Relaxed structures: amorphous SiO2/HfO2 with an oxide layer of 75% Ho and 25% W

Each slab has the added oxide between SiO2 below and HfO2 above. Learned potentials melted, quenched and relaxed it. DFT then relaxed only its middle, for up to 12 steps.

A slab (Hf24Ho6O111Si24W2), relaxed in r2SCAN:
167
Lattice="10.5 0 0 0 10.5 0 0 0 30" pbc="T T F"
O 10.183 8.895 5.342
O 0.717 1.18 5.566
O 9.416 6.224 5.614
O 10.373 3.712 5.691
O 7.665 4.291 5.963
Si 0.645 10.102 6.037
O 4.187 0.811 6.06
O 5.076 3.48 6.105
Si 9.2 7.764 6.108
O 2.51 2.918 6.242
O 7.568 8.087 6.162
O 2.205 9.547 6.193
Si 9.216 4.729 6.267
Si 0.905 2.618 6.368
O 4.89 8.663 6.515
Si 3.995 2.358 6.634
Si 6.223 4.49 6.711
O 5.842 6.102 6.673
Si 3.746 9.859 6.734
Si 6.169 7.696 6.971
O 10.27 10.38 7.371
O 9.73 7.758 7.643
O 9.373 4.705 7.897
O 0.59 2.769 7.988
O 6.368 3.982 8.239
O 4.166 2.169 8.254
Si 9.988 9.17 8.384
O 3.679 10.112 8.354
O 6.127 0.39 8.536
O 6.428 7.874 8.594
Si 10.389 3.931 8.91
Si 4.596 0.791 9.017
O 0.977 9.071 9.005
O 8.571 9.499 9.062
O 8.286 1.588 9.27
O 1.159 4.854 9.261
Si 7.492 0.167 9.393
Si 6.129 4.348 9.815
O 5.916 5.897 10.147
Si 6.378 7.453 10.188
O 9.912 3.314 10.334
O 1.97 7.066 10.283
Si 8.472 2.587 10.498
O 7.534 3.889 10.488
Si 1.434 8.575 10.504
O 4.339 0.976 10.568
O 4.958 3.525 10.572
Si 1.242 5.707 10.605
O 7.893 7.522 10.879
O 7.03 10.498 10.928
O 10.134 6.016 10.966
O 5.277 8.345 10.993
O 10.475 8.542 11.319
O 2.685 9.263 11.261
Si 4.525 2.279 11.524
Si 9.35 7.386 11.632
O 1.927 4.891 11.805
O 8.358 1.905 11.957
Si 3.998 8.56 12.056
O 3.083 2.53 12.21
Si 7.081 0.883 12.29
O 5.765 1.83 12.478
O 3.606 7.135 12.619
Ho 9.409 4.611 12.671
Si 1.98 3.564 12.777
O 0.457 3.153 13.004
O 7.396 4.336 13.091
O 9.247 6.856 13.137
O 4.353 9.546 13.335
O 7.313 10.41 13.492
O 4.72 4.114 13.709
O 2.37 4.104 14.278
W 6.256 4.499 14.435
Ho 3.558 6.078 14.404
O 5.897 6.231 14.794
O 9.578 4.732 14.859
Si 4.462 9.389 14.996
O 1.369 6.198 15.089
Si 7.394 9.917 15.06
O 8.729 9.107 15.216
O 6.041 8.955 15.338
W 0.736 4.316 15.409
O 3.571 8.136 15.521
Ho 9.552 7.285 15.667
O 4.165 0.273 15.819
O 0.87 2.57 15.775
O 6.615 3.437 15.806
O 7.206 0.728 15.947
O 7.824 6.569 16.598
O 4.142 5.779 16.703
Ho 2.486 1.552 16.847
O 4.144 2.772 16.857
Hf 5.807 1.683 16.952
Hf 5.946 6.834 16.951
O 0.712 4.868 17.094
Ho 2.185 6.942 17.098
O 0.391 8.224 17.227
O 5.512 8.119 18.394
O 5.49 0.474 18.548
O 6.329 2.887 18.495
O 2.462 0.245 18.632
O 2.135 2.906 18.575
Ho 4.144 4.221 18.635
O 6.14 5.576 18.627
O 9.749 0.232 18.698
O 9.431 3.015 18.802
O 2.317 5.584 18.836
O 2.621 8.24 18.79
O 9.415 5.54 18.948
Hf 0.705 9.472 18.895
Hf 0.596 4.205 19.232
Hf 7.797 4.196 19.2
Hf 4.208 9.471 19.208
O 4.212 2.681 20.241
O 7.686 7.928 20.186
O 0.482 7.979 20.201
Hf 9.405 1.448 20.26
Hf 6.027 1.581 20.317
Hf 2.411 1.654 20.326
Hf 5.979 6.908 20.302
Hf 2.53 6.834 20.403
Hf 9.308 6.885 20.418
O 0.684 2.733 20.639
O 7.674 2.818 20.625
O 4.19 5.538 20.681
O 4.293 8.073 20.675
O 0.806 0.172 20.755
O 4.174 0.216 20.8
O 7.657 0.335 20.771
O 0.759 5.487 20.84
O 7.607 5.452 20.822
O 2.444 1.383 22.446
O 5.943 1.38 22.447
O 9.449 1.385 22.448
O 2.442 6.632 22.445
O 5.946 6.629 22.443
O 9.454 6.634 22.446
O 2.44 4.105 22.643
O 5.942 4.102 22.64
O 9.444 4.105 22.64
O 2.445 9.355 22.646
O 5.943 9.352 22.64
O 9.446 9.355 22.645
Hf 0.692 5.222 22.929
Hf 4.191 5.217 22.925
Hf 7.692 5.217 22.927
Hf 0.695 10.47 22.933
Hf 4.193 10.469 22.931
Hf 7.693 10.467 22.932
Hf 2.439 2.632 24.032
Hf 5.94 2.631 24.031
Hf 9.443 2.634 24.032
Hf 2.444 7.881 24.032
Hf 5.943 7.879 24.029
Hf 9.446 7.883 24.034
O 0.693 1.34 24.405
O 4.191 1.335 24.405
O 7.689 1.336 24.403
O 0.693 6.588 24.405
O 4.195 6.584 24.398
O 7.694 6.586 24.398
O 0.689 3.783 24.458
O 4.192 3.777 24.453
O 7.691 3.778 24.454
O 0.696 9.031 24.462
O 4.195 9.025 24.457
O 7.692 9.027 24.457

A slab (Hf24Ho6O111Si24W2), relaxed in r2SCAN:
167
Lattice="10.5 0 0 0 10.5 0 0 0 30" pbc="T T F"
O 1.71 0.561 5.426
O 2.025 3.406 5.553
O 2.77 6.049 5.816
O 9.518 6.581 5.806
O 8.828 3.955 5.864
O 4.935 7.755 5.929
O 2.35 8.626 5.934
O 10.242 9.147 5.899
Si 1.447 2 6.147
O 10.325 1.927 6.269
Si 1.227 9.735 6.269
O 7.623 1.511 6.374
Si 3.375 7.465 6.384
Si 2.111 4.739 6.529
O 7.717 8.217 6.48
Si 8.882 2.516 6.641
Si 9.522 5.212 6.648
Si 9.323 7.994 6.588
Si 6.15 8.318 6.9
O 0.576 4.932 7.028
O 5.924 9.937 6.993
Si 6.875 0.625 7.54
O 2.175 1.933 7.604
O 3.033 4.495 7.825
O 1.116 10.161 7.859
O 8.635 5.38 8.016
O 3.365 7.484 8.009
O 9.944 7.774 8.094
O 8.842 2.826 8.239
O 5.944 7.46 8.28
O 8.086 10.448 8.386
O 5.98 1.523 8.533
Si 1.67 0.915 8.756
Si 8.258 4.146 8.991
Si 4.543 7.228 9.099
O 6.67 3.954 9.214
Si 3.36 4.398 9.391
O 2.962 0.378 9.59
Si 5.8 2.665 9.643
O 4.274 3.11 9.688
Si 10.198 8.048 9.697
O 0.774 1.782 9.761
O 4.26 5.723 9.76
Si 8.469 0.04 9.982
O 1.258 7.816 10.13
O 9.743 9.568 10.121
O 2.051 4.097 10.32
O 4.047 8.182 10.323
O 8.97 4.12 10.415
O 9.22 7.082 10.542
O 7.039 10.077 10.654
O 8.787 1.45 10.75
Si 1.404 2.733 10.953
O 6.176 2.038 11.103
Si 2.546 8.072 11.135
Si 3.069 0.38 11.208
O 6.672 6.531 11.306
Si 9.117 2.886 11.466
Si 6.163 0.502 11.643
O 2.509 1.815 11.709
O 4.575 0.185 11.8
Si 8.159 6.905 11.758
O 2.292 9.579 11.75
O 0.167 3.005 11.94
O 2.859 7.016 12.267
Ho 4.939 6.381 12.558
O 8.113 8.311 12.623
O 8.129 3.207 12.698
O 8.793 5.781 12.781
O 6.671 0.098 13.161
O 3.761 4.538 13.402
Si 7.982 4.598 13.559
O 5.544 8.313 13.604
Si 7.056 8.968 13.64
O 0.546 0.598 13.738
O 6.46 5.135 13.835
O 3.53 1.766 14.328
Ho 4.669 10.425 14.512
W 3.39 3.505 14.785
O 2.752 9.4 14.939
O 8.587 4.321 15.03
O 7.533 9.101 15.139
W 1.11 10.281 15.128
O 1.75 3.911 15.394
O 10.465 8.999 15.576
O 4.702 3.782 15.943
Ho 10.382 5.059 16.091
Ho 6.51 5.243 16.084
O 4.985 0.153 16.515
O 1.187 0.918 16.5
Ho 3.121 7.822 16.584
O 8.445 6.34 16.708
O 1.447 6.478 16.744
O 4.847 6.53 16.708
Ho 8.687 8.553 16.834
O 6.612 4.668 18.249
O 10.219 4.738 18.232
O 7.29 9.673 18.194
O 2.885 9.79 18.155
O 10.024 9.953 18.328
Hf 4.806 0.74 18.356
O 6.632 1.793 18.51
O 3.13 1.919 18.454
O 10.076 1.97 18.534
O 3.132 4.806 18.525
Hf 1.349 0.739 18.643
O 6.692 7.166 18.627
O 3.165 7.28 18.646
O 10.035 7.311 18.57
Hf 1.427 6.001 18.813
Hf 4.884 6.003 18.82
Hf 8.39 5.99 18.817
Hf 8.423 0.72 18.937
O 4.961 9.8 19.78
Hf 6.585 3.307 19.95
Hf 3.162 3.356 19.977
Hf 10.16 3.386 19.98
Hf 6.712 8.652 19.977
Hf 10.152 8.691 20.044
Hf 3.137 8.758 20.002
O 8.395 4.488 20.136
O 1.329 4.54 20.243
O 4.956 4.542 20.231
O 1.371 9.871 20.193
O 1.399 2.026 20.376
O 4.868 2.046 20.41
O 1.385 7.33 20.431
O 8.426 9.865 20.434
O 8.353 2.045 20.488
O 4.899 7.342 20.46
O 8.402 7.291 20.474
O 3.137 3.201 22.119
O 6.637 3.208 22.124
O 10.131 3.205 22.113
O 3.146 8.449 22.114
O 6.652 8.456 22.118
O 10.136 8.451 22.109
O 3.144 0.674 22.306
O 6.642 0.678 22.313
O 10.139 0.677 22.303
O 3.142 5.922 22.315
O 6.641 5.929 22.321
O 10.141 5.923 22.31
Hf 1.39 1.789 22.592
Hf 4.892 1.792 22.604
Hf 8.39 1.796 22.598
Hf 1.391 7.035 22.596
Hf 4.892 7.04 22.603
Hf 8.394 7.044 22.6
Hf 3.138 4.451 23.706
Hf 6.639 4.458 23.71
Hf 10.137 4.452 23.702
Hf 3.143 9.703 23.697
Hf 6.647 9.706 23.703
Hf 10.142 9.705 23.693
O 1.393 0.35 24.117
O 4.892 0.35 24.127
O 8.395 0.356 24.124
O 1.382 3.155 24.067
O 4.885 3.158 24.08
O 8.39 3.163 24.076
O 1.389 5.599 24.13
O 4.886 5.601 24.135
O 8.391 5.606 24.131
O 1.392 8.408 24.062
O 4.897 8.409 24.073
O 8.402 8.412 24.075

A slab (Hf24Ho6O111Si24W2), relaxed in r2SCAN:
167
Lattice="10.5 0 0 0 10.5 0 0 0 30" pbc="T T F"
O 8.546 9.016 5.376
O 9.991 1.163 5.573
O 8.214 6.169 5.606
O 1.482 3.083 6.002
O 9.409 3.753 6.019
Si 7.879 7.685 6.14
Si 9.007 10.452 6.128
O 6.736 4.058 6.202
O 7.59 0.715 6.345
O 2.165 5.665 6.285
O 6.249 7.796 6.295
Si 10.462 2.546 6.363
Si 8.198 4.75 6.449
O 4.088 3.887 6.622
O 3.49 7.952 6.589
Si 2.477 4.132 6.77
O 5.176 10.099 6.811
Si 4.969 8.501 7.033
Si 2.273 7.023 7.183
O 0.841 7.789 7.233
Si 5.566 3.624 7.251
Si 6.334 0.602 7.363
O 9.816 9.944 7.453
O 5.664 2.043 7.563
O 8.616 7.689 7.578
O 10.492 2.224 7.945
Si 10.016 8.405 7.954
O 8.33 4.993 8.066
O 2.137 4.033 8.355
O 5.89 4.426 8.65
O 4.992 8.235 8.622
O 6.987 0.029 8.728
O 2.608 6.528 8.709
Si 7.31 4.896 9.33
Si 0.194 1.645 9.413
Si 1.894 5.229 9.396
O 1.592 0.824 9.559
O 10.34 8.236 9.562
O 9.433 0.735 9.698
O 0.315 5.338 9.726
O 6.878 6.341 9.869
Si 7.916 0.253 10.031
O 3.998 10.162 10.015
Si 4.622 8.665 10.175
O 3.664 2.253 10.308
O 8.143 9.175 10.263
O 8.323 4.214 10.421
Si 2.937 0.787 10.463
O 0.149 2.855 10.497
Si 9.947 4.324 10.723
O 2.691 4.782 10.757
Si 9.48 8.568 10.933
O 5.963 8.446 11.069
Si 7.051 7.238 11.179
O 3.553 7.922 11.22
O 7.521 1.069 11.321
Si 3.589 3.509 11.288
O 8.618 7.311 11.639
O 5.088 3.983 11.721
O 2.548 0.62 12.026
O 10.099 9.527 12.028
O 10.275 4.785 12.201
O 6.41 6.306 12.429
O 2.722 3.144 12.651
Si 5.318 5.142 12.834
Si 3.601 7.544 12.819
Ho 9.036 0.743 12.856
O 3.842 5.879 12.855
Si 2.142 1.649 13.219
Ho 1.531 5.143 13.208
O 0.522 1.746 13.359
O 2.039 7.517 13.406
O 7.503 10.106 13.812
O 4.616 8.16 13.87
O 8.772 2.748 14.222
O 5.764 4.775 14.32
O 5.027 0.325 14.421
O 2.717 1.274 14.636
O 1.058 3.798 14.727
Ho 6.54 7.146 14.706
O 0.167 6.692 14.958
Si 1.633 7.409 15.06
W 10.347 2.513 15.182
W 6.521 0.025 15.276
O 9.719 0.619 15.344
O 8.066 5.816 15.468
O 2.701 6.246 15.505
Ho 7.293 3.775 15.719
O 1.603 8.859 15.744
Ho 3.392 10.199 15.842
O 7.525 8.778 15.87
O 6.98 1.597 15.954
O 9.602 3.804 16.376
O 0.995 1.914 16.569
Hf 9.716 5.851 16.572
O 5.432 7.067 16.555
Ho 9.667 9.448 16.633
O 5.427 9.819 16.736
Hf 3.931 5.615 16.961
O 5.641 4.45 17.138
O 0.753 6.818 17.533
O 8.552 7.135 17.761
Hf 6.542 8.362 17.768
O 2.963 0.156 18.025
O 3.03 4.062 17.952
O 8.034 9.819 18.134
O 8.005 3.511 18.29
Hf 1.327 1.421 18.388
O 3.358 6.794 18.476
O 0.012 10.493 18.499
Hf 6.227 4.083 18.999
O 6.375 6.766 19.14
O 5.069 2.567 19.399
O 0.481 2.87 19.365
Hf 1.15 6.786 19.43
O 5.145 8.987 19.369
O 10.06 5.461 19.576
Hf 3.334 3.557 19.827
Hf 8.499 6.824 19.805
Hf 8.992 10.134 19.848
Hf 3.664 10.197 19.827
Hf 9.197 3.443 19.884
O 10.194 8.157 19.867
Hf 4.523 7.016 20.04
O 4.795 5.032 20.127
O 2.597 1.541 20.259
O 8.341 1.545 20.311
O 2.636 8.545 20.337
O 7.682 4.948 20.435
O 2.237 5.259 20.438
O 7.721 8.643 20.456
O 3.729 3.352 22.027
O 8.979 3.353 22.034
O 8.982 6.849 22.032
O 3.731 6.851 22.025
O 3.73 10.348 22.025
O 8.982 10.35 22.034
O 1.201 3.355 22.222
O 6.453 3.357 22.225
O 1.203 6.854 22.224
O 6.455 6.856 22.227
O 1.202 10.355 22.225
O 6.454 10.357 22.224
Hf 2.316 1.606 22.509
Hf 7.568 1.606 22.517
Hf 2.317 5.105 22.51
Hf 7.569 5.106 22.519
Hf 2.318 8.605 22.51
Hf 7.57 8.606 22.518
Hf 4.982 3.355 23.611
Hf 10.234 3.354 23.616
Hf 4.982 6.855 23.612
Hf 10.234 6.854 23.616
Hf 4.981 10.354 23.61
Hf 10.234 10.355 23.617
O 0.88 1.606 24.038
O 3.687 1.603 23.98
O 6.128 1.605 24.038
O 8.938 1.606 23.99
O 0.881 5.104 24.037
O 3.689 5.106 23.982
O 6.128 5.105 24.039
O 8.939 5.106 23.992
O 0.88 8.606 24.037
O 3.688 8.603 23.983
O 6.128 8.607 24.038
O 8.94 8.602 23.991

A slab (Hf24Ho6O111Si24W2), relaxed in r2SCAN:
167
Lattice="10.5 0 0 0 10.5 0 0 0 30" pbc="T T F"
O 1.194 2.421 5.314
O 9.444 0.815 5.673
O 3.773 2.955 5.739
O 1.853 4.984 5.696
O 1.628 7.661 5.791
O 5.391 8.342 5.947
Si 2.246 3.444 6.031
O 3.962 6.274 6.018
O 7.312 9.922 5.972
O 5.031 0.62 6.087
Si 0.433 1.247 6.135
O 1.341 10.381 6.092
O 9.752 8.802 6.262
Si 2.404 6.354 6.386
O 6.418 5.698 6.519
Si 0.856 8.887 6.53
Si 8.786 10.09 6.525
Si 4.861 2.137 6.646
Si 5.823 9.786 6.561
O 6.269 3.005 6.658
Si 5.295 6.881 6.661
Si 6.443 4.4 7.511
O 0.125 1.775 7.639
O 2.088 3.343 7.63
O 2.34 6.485 8.015
O 1.108 8.76 8.127
O 8.699 10.322 8.14
O 4.353 1.982 8.197
O 5.719 9.681 8.19
O 5.27 7.155 8.263
O 5.158 4.375 8.506
O 7.704 4.504 8.542
Si 0.986 2.712 8.619
Si 1.553 7.498 9.029
Si 5.941 8.342 9.118
Si 5.048 2.963 9.341
O 0.121 3.906 9.266
O 7.434 8.109 9.558
O 0.27 6.611 9.655
O 1.607 1.861 9.824
Ho 9.023 9.387 10.018
O 6.531 2.923 10.088
Si 7.407 4.368 10.13
Si 10.403 5.109 10.304
O 2.303 8.125 10.314
O 5.02 8.455 10.479
O 3.368 0.155 10.594
O 4.01 2.78 10.573
Si 2.864 1.686 10.796
O 8.855 4.829 10.794
O 6.292 5.36 10.811
O 8.693 0.71 11.03
Si 2.651 9.374 11.271
O 1.004 4.917 11.515
O 3.689 5.176 11.776
O 1.253 9.947 11.924
Si 5.29 5.436 12.071
Si 5.172 8.403 12.071
O 8.846 8.563 12.131
O 2.312 1.858 12.337
Si 8.692 1.252 12.505
Si 2.238 5.253 12.494
O 3.626 8.902 12.533
O 7.692 2.55 12.646
O 5.348 6.925 12.692
O 6.295 9.338 12.677
Si 1.181 0.777 12.918
O 10.269 1.53 12.967
O 5.839 4.407 13.175
Si 7.869 9.136 13.211
O 2.005 6.637 13.315
Si 6.395 2.926 13.536
O 8.163 0.21 13.66
O 5.13 1.983 13.77
O 2.248 4.306 13.903
O 1.88 0.357 14.31
O 7.713 8.46 14.686
Ho 3.293 2.364 14.801
Ho 2.711 8.853 14.815
O 7.132 3.13 15.027
W 2.072 5.861 15.218
O 3.665 6.646 15.435
O 4.635 9.703 15.477
O 1.041 7.227 15.575
Hf 6.667 9.513 15.957
O 4.672 3.81 16.192
W 6.325 3.035 16.639
O 1.879 4.737 16.588
O 5.654 1.282 16.721
O 2.841 1.397 16.659
O 6.13 7.981 17.048
O 2.688 8.866 17.025
Ho 5.054 6.145 17.148
Hf 3.977 0.024 17.273
O 6.753 4.759 17.377
O 7.781 2.458 17.619
O 7.61 10.137 17.564
O 3.441 6.506 18.593
O 5.632 2.935 18.946
Ho 1.934 4.686 18.939
Hf 2.033 8.297 18.864
O 5.424 10.197 18.933
Hf 6.975 1.161 19.045
O 0.426 2.902 19.018
O 0.788 6.675 18.976
O 3.008 2.774 19.063
Ho 6.981 8.496 19.101
O 0.567 9.933 19.055
O 2.999 10.261 19.068
O 6.039 6.358 19.226
Hf 7.015 4.447 19.443
Hf 1.687 1.299 19.486
O 8.842 5.038 19.966
O 8.834 7.974 20.049
O 8.027 10.404 20.136
O 7.951 2.666 20.177
Hf 4.48 6.52 20.538
O 3.267 8.213 20.494
Hf 4.319 2.93 20.605
Hf 9.798 3.176 20.605
O 3.39 4.804 20.627
Hf 10.098 6.54 20.577
Hf 9.814 9.766 20.6
Hf 4.344 10.06 20.687
O 0.265 1.245 21.027
O 5.684 1.233 21.01
O 5.745 8.351 21.039
O 3.057 1.249 21.05
O 5.879 4.629 21.096
O 0.623 4.739 21.07
O 0.636 8.246 21.154
O 4.614 2.995 22.741
O 9.865 2.996 22.739
O 4.613 6.498 22.739
O 9.863 6.498 22.738
O 4.613 9.995 22.738
O 9.864 9.998 22.738
O 1.892 2.989 22.935
O 7.142 2.99 22.936
O 1.892 6.488 22.935
O 7.142 6.488 22.937
O 1.892 9.989 22.935
O 7.142 9.989 22.934
Hf 0.779 1.239 23.224
Hf 6.029 1.238 23.223
Hf 0.779 4.739 23.223
Hf 6.029 4.74 23.224
Hf 0.78 8.239 23.221
Hf 6.029 8.239 23.223
Hf 3.365 2.988 24.325
Hf 8.616 2.989 24.325
Hf 3.364 6.488 24.324
Hf 8.616 6.489 24.323
Hf 3.365 9.987 24.323
Hf 8.615 9.989 24.324
O 2.22 1.238 24.749
O 4.661 1.241 24.695
O 7.47 1.239 24.748
O 9.911 1.244 24.697
O 2.219 4.738 24.75
O 4.66 4.743 24.696
O 9.911 4.744 24.693
O 2.22 8.238 24.747
O 4.66 8.243 24.696
O 7.471 8.239 24.749
O 9.911 8.244 24.694
O 7.47 4.739 24.752

A slab (Hf24Ho6O111Si24W2), relaxed in r2SCAN:
167
Lattice="10.5 0 0 0 10.5 0 0 0 30" pbc="T T F"
O 4.05 3.231 5.457
O 6.595 4.036 5.53
O 1.349 4.02 5.71
O 7.47 6.649 5.721
O 6.12 1.372 5.867
O 3.249 5.728 5.94
O 5.039 7.69 5.875
Si 5.555 2.891 6.042
O 9.084 4.483 6.129
O 6.96 9.418 6.077
Si 2.902 4.169 6.19
Si 7.578 5.099 6.294
Si 6.583 7.89 6.357
O 8.576 0.774 6.549
Si 0.034 3.964 6.694
Si 3.808 7.034 6.704
Si 7.029 0.372 6.803
O 2.605 8.134 6.814
O 0.534 10.145 7.046
O 0.008 2.388 7.082
Si 9.966 0.881 7.359
O 5.448 2.96 7.648
Si 1.488 8.949 7.7
O 2.979 3.756 7.781
O 6.995 5.216 7.83
O 0.316 5.029 7.886
O 6.71 7.757 7.981
O 4.504 6.445 8.078
O 0.514 7.755 8.256
O 6.599 0.377 8.427
Si 6.077 6.374 8.548
Si 4.164 3.02 8.605
O 2.411 9.719 8.786
O 9.461 0.794 8.888
Si 0.559 6.25 8.897
O 3.743 1.508 9.014
O 2.008 6.108 9.594
Si 2.604 0.552 9.677
O 1.27 1.467 9.754
O 4.892 3.577 9.961
O 9.881 6.18 9.974
Si 6.492 10.425 9.972
O 5.941 6.577 10.146
Si 10.225 1.388 10.201
O 5.339 9.281 10.238
O 7.869 9.738 10.483
O 9.757 2.85 10.674
O 6.165 1.309 10.851
Si 5.935 2.947 11.049
O 7.353 3.738 11.047
Si 5.205 7.797 10.963
Si 2.488 6.241 11.131
O 2.857 0.026 11.193
O 3.632 7.405 11.213
O 9.991 0.418 11.504
Si 9.843 6.617 11.538
O 3.144 4.829 11.561
O 10.017 8.319 11.564
Si 8.996 9.576 11.649
Si 8.816 3.597 11.783
O 8.158 6.849 11.771
O 1.106 6.441 12.045
O 9.658 4.941 12.247
O 2.84 2.337 12.3
O 5.936 7.969 12.403
O 5.217 3.274 12.503
Si 2.852 0.748 12.636
Si 3.623 3.727 12.675
O 8.564 2.682 13.104
O 8.261 9.825 13.065
O 4.114 0.215 13.527
W 7.409 6.88 13.476
O 1.64 0.492 13.735
O 6.772 5.262 13.717
Ho 6.156 9.834 13.807
Ho 1.032 4.879 13.931
Ho 9.908 1.179 14.127
O 3.117 4.321 14.051
O 9.075 6.9 14.168
O 0.366 3.002 14.65
O 6.647 7.942 14.742
Ho 7.168 3.388 14.845
O 6.829 1.08 14.924
Hf 2.946 0.46 15.458
O 9.022 9.993 15.742
O 4.194 1.925 15.811
O 0.507 5.533 15.859
O 8.736 2.092 16.002
O 8.279 4.832 16.145
Ho 9.743 7.174 16.242
O 0.822 8.54 16.325
O 3.617 9.309 16.293
W 7.753 0.455 16.505
O 5.786 3.976 16.528
O 6.49 9.658 16.647
Ho 10.199 3.67 16.662
O 1.628 0.925 16.809
Si 4.932 2.681 17.02
O 6.208 1.709 17.509
O 6.068 6.743 17.52
Hf 5.086 8.407 17.586
Hf 7.247 5.221 17.806
Hf 1.86 9.087 17.809
O 3.858 2.909 18.243
O 8.824 6.576 18.222
O 3.304 7.561 18.319
O 8.375 0.59 18.352
O 0.947 3.395 18.442
O 3.294 0.053 18.615
O 8.751 3.6 18.581
Hf 1.868 1.633 18.855
O 0.688 10.366 18.926
Hf 7.263 2.252 19.194
O 0.85 7.799 19.183
O 6.206 4.062 19.267
O 5.664 9.219 19.257
Hf 2.48 6.925 20.038
Hf 9.662 0.164 20.122
Hf 10.194 3.771 20.13
Hf 9.649 6.937 20.051
Hf 4.474 3.458 20.159
O 0.733 5.541 20.245
Hf 4.466 10.428 20.185
O 5.675 1.66 20.253
O 0.453 1.847 20.354
O 3.429 5.172 20.537
O 8.906 8.808 20.549
O 3.166 1.851 20.577
O 8.478 1.763 20.684
O 8.68 5.241 20.651
O 3.162 8.753 20.702
O 4.555 0.018 22.289
O 9.804 0.018 22.282
O 4.553 3.514 22.29
O 9.802 3.515 22.284
O 4.55 7.012 22.283
O 9.8 7.014 22.278
O 2.025 0.017 22.483
O 7.272 0.013 22.48
O 2.022 3.515 22.483
O 7.272 3.512 22.482
O 2.019 7.015 22.472
O 7.27 7.014 22.472
Hf 3.139 1.767 22.774
Hf 8.388 1.764 22.767
Hf 3.136 5.266 22.767
Hf 8.386 5.264 22.761
Hf 3.136 8.764 22.765
Hf 8.386 8.764 22.759
Hf 0.55 0.014 23.87
Hf 5.801 0.011 23.874
Hf 0.547 3.515 23.872
Hf 5.8 3.513 23.875
Hf 0.547 7.014 23.864
Hf 5.799 7.012 23.867
O 9.751 1.767 24.244
O 4.501 5.267 24.245
O 9.749 5.27 24.24
O 4.502 8.763 24.239
O 9.751 8.765 24.235
O 1.693 1.765 24.297
O 4.502 1.767 24.253
O 6.945 1.761 24.293
O 1.692 5.267 24.291
O 6.944 5.265 24.289
O 1.694 8.761 24.289
O 6.946 8.76 24.289
